Relaxed crystal structures

BaTiF6 (R-3m), relaxed in r2SCAN+U:
{"group": "R-3m", "cell": {"a": 7.409, "c": 7.231}, "sites": [["Ti", "3a", 0, 0, 0], ["Ba", "3b", 0, 0, 0.5], ["F", "18h", 0.1164, 0.8836, 0.1565]]}

Rb4Ti3F13 (I-4m2), relaxed in r2SCAN+U:
{"group": "I-4m2", "cell": {"a": 8.106, "c": 10.579}, "sites": [["Ti", "2a", 0, 0, 0], ["Ti", "4f", 0, 0.5, 0.0473], ["Rb", "8h", 0.266, 0.766, 0.25], ["F", "2c", 0, 0.5, 0.25], ["F", "4f", 0, 0.5, 0.8659], ["F", "4e", 0, 0, 0.181], ["F", "8i", 0.2468, 0, 0.9733], ["F", "8i", 0.7296, 0, 0.5711]]}

Tl4Ti3F13 (I-4m2), relaxed in r2SCAN+U:
{"group": "I-4m2", "cell": {"a": 8.064, "c": 10.628}, "sites": [["Ti", "2a", 0, 0, 0], ["Ti", "4f", 0, 0.5, 0.048], ["Tl", "8h", 0.2661, 0.7661, 0.25], ["F", "2c", 0, 0.5, 0.25], ["F", "4f", 0, 0.5, 0.8671], ["F", "4e", 0, 0, 0.1809], ["F", "8i", 0.2472, 0, 0.9728], ["F", "8i", 0.731, 0, 0.5744]]}

Tl4Ti3F13 (P1), relaxed in r2SCAN+U:
{"group": "P1", "cell": {"a": 8.089, "b": 8.151, "c": 7.733, "alpha": 59.94, "beta": 57.42, "gamma": 91.36}, "sites": [["Ti", "1a", 0, 0, 0], ["Ti", "1a", 0.9516, 0.4451, 0.094], ["Ti", "1a", 0.5508, 0.0758, 0.9086], ["Tl", "1a", -0.069, -0.1127, 0.6073], ["Tl", "1a", 0.104, 0.5284, 0.4053], ["Tl", "1a", 0.461, 0.9904, 0.5102], ["Tl", "1a", 0.4787, 0.5223, 0.554], ["F", "1a", 0.7879, 0.231, 0.4991], ["F", "1a", 0.0966, 0.6105, 0.7265], ["F", "1a", 0.3416, 0.9731, 0.2631], ["F", "1a", 0.8357, 0.8043, 0.3649], ["F", "1a", 0.1665, 0.1685, 0.634], ["F", "1a", 0.2969, 0.0791, 0.9025], ["F", "1a", 0.749, 0.9974, 1.0002], ["F", "1a", 0.951, 0.205, 0.0749], ["F", "1a", -0.0002, 0.7346, 0.0258], ["F", "1a", 0.2132, 0.4729, 0.0338], ["F", "1a", 0.6731, 0.414, 0.2035], ["F", "1a", 0.6369, 0.3516, 0.7904], ["F", "1a", 0.4986, 0.8245, 0.9534]]}

RbTiF5 (Imma), relaxed in r2SCAN+U:
{"group": "Imma", "cell": {"a": 6.369, "b": 5.437, "c": 13.33}, "sites": [["Ti", "4e", 0, 0.25, 0.1096], ["Rb", "4e", 0, 0.25, 0.6151], ["F", "4a", 0, 0, 0], ["F", "8h", 0, 0.0043, 0.2002], ["F", "8i", 0.2869, 0.25, 0.0891]]}

BaTiF5 (Imma), relaxed in r2SCAN+U:
{"group": "Imma", "cell": {"a": 6.42, "b": 5.281, "c": 13.056}, "sites": [["Ti", "4e", 0, 0.25, 0.1124], ["Ba", "4e", 0, 0.25, 0.6141], ["F", "4a", 0, 0, 0], ["F", "8h", 0, 0.9961, 0.2172], ["F", "8i", 0.3059, 0.25, 0.0807]]}

TlTiF5 (I212121), relaxed in r2SCAN+U:
{"group": "I2_12_12_1", "cell": {"a": 5.413, "b": 6.399, "c": 13.161}, "sites": [["Tl", "4c", 0, 0.25, 0.1165], ["Ti", "4c", 0, 0.25, 0.6104], ["F", "4b", 0.25, 0.7122, 0], ["F", "8d", 0.0519, 0.0327, 0.9085], ["F", "8d", 0.2445, 0.2829, 0.7022]]}

KTiF5 (Imma), relaxed in r2SCAN+U:
{"group": "Imma", "cell": {"a": 6.327, "b": 5.394, "c": 12.72}, "sites": [["Ti", "4e", 0, 0.25, 0.1147], ["K", "4e", 0, 0.25, 0.6108], ["F", "4a", 0, 0, 0], ["F", "8h", 0, 0.0023, 0.2096], ["F", "8i", 0.2886, 0.25, 0.091]]}

KTiF5 (Imma), relaxed in PBEsol:
{"group": "Imma", "cell": {"a": 6.362, "b": 5.405, "c": 12.822}, "sites": [["Ti", "4e", 0, 0.25, 0.1131], ["K", "4e", 0, 0.25, 0.6136], ["F", "4a", 0, 0, 0], ["F", "8h", 0, 0.004, 0.2075], ["F", "8i", 0.2864, 0.25, 0.0897]]}

KTiF5 (I212121), relaxed in PBEsol:
{"group": "I2_12_12_1", "cell": {"a": 5.355, "b": 6.276, "c": 13.053}, "sites": [["K", "4c", 0, 0.25, 0.1204], ["Ti", "4c", 0, 0.25, 0.6101], ["F", "4b", 0.25, 0.6885, 0], ["F", "8d", 0.0808, 0.032, 0.9108], ["F", "8d", 0.2426, 0.2964, 0.7027]]}

Tl4Ti3F13 (C2), relaxed in r2SCAN+U:
{"group": "C2", "cell": {"a": 11.53, "b": 11.63, "c": 7.661, "beta": 138.51}, "sites": [["Ti", "2a", 0, 0, 0], ["Ti", "4c", 0.2766, 0.2572, 0.0856], ["Tl", "4c", 0.7221, 0.2347, 0.428], ["Tl", "2b", 0, 0.479, 0.5], ["Tl", "2b", 0, 0.0268, 0.5], ["F", "2b", 0, 0.7252, 0.5], ["F", "4c", 0.053, 0.2861, 0.7233], ["F", "4c", 0.1814, -0.0058, 0.3731], ["F", "4c", 0.1487, 0.1252, 0.061], ["F", "4c", 0.8813, 0.8804, 0.0275], ["F", "4c", 0.3631, 0.1491, 0.0206], ["F", "4c", 0.2421, 0.3712, 0.2172]]}
